Relaxed structures from a DFT study of one Mn atom on free-standing pristine monolayer 1T-TiS2

They can include metastable forms and reference structures, such as a clean host or a free molecule. Learned potentials proposed many of the starting structures, and made any amorphous part.

A slab (MnS32Ti16, net moment 2 μB), relaxed in r2SCAN+rVV10:
49
Lattice="13.645 0 0 -6.8225 11.8169 0 0 0 17" pbc="T T F"
S 0.857 2.469 6.591
S 4.273 2.477 6.577
S 7.669 2.478 6.578
S 11.085 2.469 6.592
S -0.851 5.417 6.575
S 2.564 5.419 6.582
S 5.974 5.404 6.58
S 9.377 5.417 6.582
S -2.556 8.373 6.58
S 0.851 8.373 6.582
S 4.275 8.362 6.598
S 7.67 8.363 6.595
S -4.26 11.337 6.592
S -0.852 11.333 6.58
S 2.557 11.341 6.595
S 5.973 11.336 6.65
Ti -5.911 10.298 7.942
Ti 4.194 10.296 7.926
Ti -0.854 1.521 7.995
Ti 2.609 1.529 7.982
Ti 5.965 1.476 8.02
Ti 9.323 1.534 7.978
Ti -2.555 4.439 7.973
Ti 0.846 4.436 7.975
Ti 4.251 4.42 8.019
Ti 7.681 4.423 8.019
Ti 5.971 7.277 7.984
Ti -4.235 7.369 7.985
Ti -0.854 7.396 7.976
Ti 2.527 7.363 7.994
Ti 0.825 10.35 8.001
Ti -2.547 10.355 7.995
S 4.273 0.49 9.412
S 7.659 0.492 9.409
S 5.965 3.446 9.42
S -0.856 3.469 9.414
S 2.558 3.46 9.416
S 9.376 3.458 9.415
S -2.559 6.407 9.4
S 0.845 6.407 9.402
S 4.255 6.393 9.409
S 7.677 6.394 9.41
S -4.26 9.355 9.403
S -0.856 9.353 9.407
S 2.553 9.357 9.399
S 0.936 0.528 9.471
S 11.003 0.525 9.469
S 5.967 9.289 9.456
Mn 5.971 11.346 10.425

A slab (MnS32Ti16, net moment 2 μB), relaxed in r2SCAN+rVV10:
49
Lattice="13.645 0 0 -6.8225 11.8169 0 0 0 17" pbc="T T F"
S 11.056 2.468 6.549
S -0.855 5.413 6.544
S 2.564 5.413 6.548
S 9.375 5.388 6.548
S 7.676 8.336 6.512
S 0.854 8.374 6.544
S -4.234 11.34 6.512
S -0.832 11.344 6.548
S 2.538 11.348 6.549
S 5.945 11.338 6.499
S 0.855 2.454 6.561
S 4.298 2.469 6.553
S 7.677 2.46 6.579
S 5.981 5.382 6.553
S -2.56 8.37 6.56
S 4.272 8.371 6.561
Ti 7.673 10.34 7.817
Ti 2.62 1.507 7.903
Ti 12.728 1.507 7.896
Ti 5.975 7.317 7.903
Ti 9.373 7.321 7.913
Ti -0.858 7.388 7.948
Ti 2.549 7.387 7.95
Ti -2.508 10.381 7.913
Ti 4.206 10.384 7.897
Ti 5.991 1.487 8.009
Ti 9.356 1.492 8
Ti -2.548 4.446 7.978
Ti 0.845 4.444 7.951
Ti 4.246 4.44 7.987
Ti 7.676 4.409 8.009
Ti 0.844 10.32 7.977
S 0.847 0.542 9.371
S 4.252 0.493 9.371
S 7.671 0.489 9.402
S 11.089 0.491 9.362
S -0.859 3.444 9.36
S 2.555 3.445 9.363
S 5.96 3.452 9.405
S 9.382 3.452 9.403
S -2.565 6.404 9.366
S 0.848 6.403 9.364
S 4.263 6.405 9.362
S 7.668 6.41 9.371
S -4.224 9.332 9.381
S 5.924 9.335 9.371
S -0.858 9.359 9.366
S 2.557 9.362 9.36
Mn 7.673 10.341 10.501

A slab (MnS32Ti16, net moment 2 μB), relaxed in r2SCAN+rVV10:
49
Lattice="13.645 0 0 -6.8225 11.8169 0 0 0 17" pbc="T T F"
S 0.805 2.483 6.59
S 4.241 2.483 6.59
S 7.653 2.49 6.572
S 11.037 2.491 6.568
S -0.892 5.434 6.577
S 2.524 5.438 6.575
S 5.938 5.434 6.577
S 9.346 5.421 6.572
S -2.599 8.378 6.588
S 0.818 8.39 6.576
S 4.228 8.389 6.575
S 7.646 8.38 6.59
S -4.299 11.345 6.638
S 2.523 11.35 6.577
S -0.88 11.355 6.588
S 5.928 11.356 6.59
Ti 2.52 1.571 7.938
Ti -2.535 10.326 7.935
Ti 7.575 10.326 7.937
Ti 6.018 1.545 7.978
Ti 9.345 1.496 8.017
Ti 12.668 1.549 7.974
Ti 0.807 4.473 7.983
Ti 4.232 4.472 7.983
Ti 7.636 4.453 8.016
Ti 11.051 4.453 8.018
Ti 9.346 7.309 7.977
Ti -0.874 7.393 7.987
Ti 2.522 7.406 7.974
Ti 5.917 7.393 7.984
Ti 0.836 10.355 7.987
Ti 4.204 10.358 7.983
S 7.648 0.512 9.41
S 11.038 0.512 9.409
S -0.895 3.478 9.409
S 2.521 3.474 9.399
S 5.937 3.478 9.409
S 9.342 3.469 9.418
S -2.59 6.415 9.41
S 0.819 6.424 9.403
S 4.222 6.425 9.401
S 7.632 6.414 9.408
S -0.885 9.373 9.4
S 2.521 9.373 9.403
S 5.927 9.374 9.398
S 4.293 0.548 9.451
S 0.748 0.552 9.451
S -4.298 9.302 9.451
Mn -4.305 11.349 10.432

A slab (MnS32Ti16, net moment 2 μB), relaxed in r2SCAN+rVV10:
49
Lattice="13.645 0 0 -6.8225 11.8169 0 0 0 17" pbc="T T F"
S 0.866 2.458 6.597
S 4.277 2.466 6.579
S 7.657 2.46 6.577
S 11.072 2.457 6.594
S -0.855 5.417 6.582
S 2.559 5.411 6.581
S 5.963 5.401 6.576
S 9.375 5.412 6.581
S -2.56 8.368 6.58
S 0.853 8.37 6.575
S 4.26 8.363 6.592
S 7.667 8.36 6.591
S -4.26 11.334 6.595
S -0.856 11.329 6.582
S 2.55 11.324 6.591
S 5.961 11.317 6.65
Ti -0.847 1.562 7.926
Ti -5.906 10.309 7.941
Ti 2.653 1.53 7.984
Ti 5.982 1.478 8.02
Ti 9.304 1.5 7.977
Ti 4.266 4.447 8.019
Ti 7.675 4.436 8.021
Ti 11.063 4.45 8
Ti 0.857 4.472 7.994
Ti 5.953 7.314 7.98
Ti -0.862 7.382 7.976
Ti 2.555 7.39 7.975
Ti 9.376 7.369 7.996
Ti -2.532 10.326 7.986
Ti 0.845 10.333 7.974
Ti 4.222 10.323 7.994
S 4.271 0.494 9.41
S 7.663 0.492 9.415
S -0.856 3.451 9.399
S 2.561 3.459 9.409
S 5.968 3.451 9.42
S 9.374 3.461 9.409
S -2.558 6.406 9.407
S 0.844 6.406 9.402
S 4.252 6.396 9.415
S 7.681 6.394 9.411
S 2.539 9.348 9.414
S -4.262 9.353 9.403
S -0.856 9.353 9.4
S 0.909 0.529 9.455
S 11.015 0.548 9.469
S 5.981 9.267 9.469
Mn 5.953 11.314 10.425

A slab (MnS32Ti16, net moment 1 μB), relaxed in r2SCAN+rVV10:
49
Lattice="13.645 0 0 -6.8225 11.8169 0 0 0 17" pbc="T T F"
S 4.458 7.968 6.548
S 6.307 11.738 6.877
S 7.791 8.42 7.025
S 5.953 5.258 7.174
S 9.405 5.424 7.226
S -4.114 11.419 7.202
S 4.338 2.447 7.332
S 7.716 2.445 7.339
S 1.008 2.612 7.277
S 11.099 2.563 7.295
S -2.45 8.424 7.288
S -0.809 5.487 7.372
S -0.722 11.288 7.421
S 2.614 11.361 7.37
S 2.511 5.46 7.493
S 1.071 8.345 7.568
Ti 3.407 9.285 8.014
Ti 5.982 7.402 8.24
Ti -6.007 10.501 8.37
Mn 4.701 11.353 8.371
Ti 7.697 4.457 8.644
Ti 9.31 7.452 8.554
Ti 2.656 1.519 8.746
Ti -0.728 1.695 8.669
Ti 4.296 4.444 8.737
Ti -2.565 4.508 8.685
Ti -2.615 10.368 8.728
Ti 6.032 1.516 8.772
Ti 9.485 1.593 8.836
Ti 0.826 4.317 8.819
Ti -0.97 7.373 8.783
Ti 0.722 10.348 9.034
Ti 2.282 7.021 9.233
S 5.568 9.48 9.396
S 7.606 6.541 9.9
S 0.854 0.443 9.997
S 4.425 6.449 10.025
S -4.398 9.419 9.959
S 6.037 3.493 10.141
S 9.375 3.585 10.139
S -2.655 6.482 10.111
S 4.274 0.508 10.156
S 7.742 0.558 10.233
S 11.202 0.781 10.209
S 2.607 3.418 10.195
S -0.89 3.534 10.194
S 2.547 9.216 10.225
S -0.959 9.367 10.256
S 0.611 6.279 10.452

A slab (MnS32Ti16, net moment 2 μB), relaxed in r2SCAN+rVV10:
49
Lattice="13.645 0 0 -6.8225 11.8169 0 0 0 17" pbc="T T F"
S 10.748 2.763 6.692
S 6.069 10.887 6.71
S 2.539 11.313 6.882
S 7.515 2.533 6.993
S 4.246 8.195 7.001
S 0.852 8.325 7.027
S -2.567 8.369 7.048
S -0.893 11.343 7.024
S 5.894 5.374 7.15
S 9.299 5.464 7.085
S 7.677 8.282 7.101
S 4.157 2.454 7.217
S 2.503 5.326 7.221
S -0.81 5.363 7.164
S -4.287 11.38 7.178
Mn 12.273 1.183 7.252
S 0.626 2.327 7.596
Ti 9.335 1.572 8.182
Ti 4.33 10.259 8.173
Ti 0.887 10.37 8.346
Ti 10.965 4.508 8.437
Ti -0.88 7.443 8.449
Ti 6 1.456 8.505
Ti 7.582 4.433 8.534
Ti 5.946 7.305 8.55
Ti 2.552 7.433 8.506
Ti 9.363 7.37 8.518
Ti 7.704 10.204 8.482
Ti -2.52 10.305 8.463
Ti 2.68 1.377 8.725
Ti 4.186 4.386 8.668
Ti 0.813 4.59 8.711
S 11.276 0.61 9.449
Ti -0.357 1.766 9.657
S 7.766 0.496 9.767
S 9.379 3.372 9.796
S -0.818 9.379 9.848
S 2.603 9.438 9.761
S 5.889 9.4 9.802
S -2.596 6.438 9.881
S -4.247 9.307 9.895
S 4.37 0.412 9.996
S 5.985 3.405 9.979
S 4.226 6.44 9.972
S 7.638 6.384 9.953
S 0.825 6.538 9.982
S 2.53 3.436 10.085
S 1.134 0.208 10.308
S -0.963 3.838 10.294

A slab (MnS32Ti16, net moment 2 μB), relaxed in r2SCAN+rVV10:
49
Lattice="13.645 0 0 -6.8225 11.8169 0 0 0 17" pbc="T T F"
S 1.19 2.76 6.696
S 5.88 10.883 6.696
S -4.237 11.309 6.873
S 4.427 2.531 6.99
S 7.697 8.195 6.99
S -2.554 8.323 7.021
S -0.81 11.344 7.021
S 6.047 5.371 7.134
S 2.635 5.464 7.088
S 4.261 8.279 7.088
S 0.864 8.364 7.052
S 7.786 2.457 7.21
S 9.441 5.322 7.211
S -0.892 5.365 7.167
S 2.582 11.384 7.166
Mn -0.339 1.181 7.251
S 11.315 2.33 7.6
Ti 2.598 1.575 8.182
Ti 7.61 10.257 8.182
Ti -2.616 10.373 8.342
Ti 0.968 4.522 8.449
Ti 4.243 10.194 8.449
Ti 5.932 1.454 8.495
Ti 4.363 4.44 8.532
Ti 6.012 7.295 8.532
Ti -4.263 7.429 8.496
Ti 2.574 7.376 8.515
Ti -0.849 7.453 8.454
Ti 0.796 10.302 8.454
Ti 9.261 1.364 8.71
Ti 7.765 4.38 8.658
Ti -2.521 4.592 8.711
S 0.655 0.606 9.446
Ti 12.294 1.765 9.66
S 4.164 0.497 9.765
S 2.551 3.37 9.792
S -4.318 9.439 9.765
S 6.032 9.4 9.792
S 0.883 6.439 9.879
S 4.293 6.384 9.939
S 2.54 9.31 9.879
S -0.902 9.383 9.851
S 7.559 0.41 9.984
S 5.944 3.402 9.967
S 7.701 6.445 9.967
S -2.545 6.543 9.984
S 9.389 3.442 10.086
S 10.794 0.215 10.304
S -0.759 3.838 10.304

A slab (MnS32Ti16, net moment 2 μB), relaxed in r2SCAN+rVV10:
49
Lattice="13.645 0 0 -6.8225 11.8169 0 0 0 17" pbc="T T F"
Mn 11.101 0.454 6.575
S 11.105 2.51 7.544
S 2.491 11.271 7.53
S 6.069 11.275 7.532
S 0.873 2.444 7.6
S 4.283 2.447 7.591
S 7.688 2.445 7.596
S -0.83 5.407 7.591
S 2.582 5.394 7.597
S 5.986 5.394 7.598
S 9.395 5.406 7.589
S 0.868 8.34 7.583
S 4.282 8.333 7.585
S 7.696 8.342 7.585
S -2.54 8.354 7.58
S -4.233 11.308 7.59
S -0.847 11.309 7.587
Ti 5.973 1.446 9.003
Ti 2.603 1.451 8.999
Ti 0.901 4.439 9.004
Ti 4.282 4.405 9.023
Ti 7.663 4.428 9.012
Ti -2.545 4.522 9.017
Ti -4.255 7.377 8.981
Ti -0.826 7.379 8.981
Ti 2.579 7.366 9.024
Ti 5.983 7.358 9.027
Ti -5.894 10.268 9.022
Ti -2.541 10.324 8.98
Ti 0.812 10.271 9.018
Ti 4.284 10.275 9.005
Ti -0.765 1.506 9.074
Ti 9.339 1.499 9.058
S 11.099 0.464 10.349
S 0.87 0.46 10.404
S 4.277 0.469 10.419
S 7.685 0.462 10.408
S -0.849 3.439 10.402
S 2.575 3.428 10.417
S 5.983 3.427 10.419
S 9.401 3.437 10.404
S -2.548 6.396 10.42
S 0.862 6.381 10.418
S 4.277 6.383 10.425
S 7.694 6.383 10.417
S -4.243 9.321 10.423
S -0.849 9.324 10.424
S 2.568 9.331 10.407
S 5.987 9.331 10.408
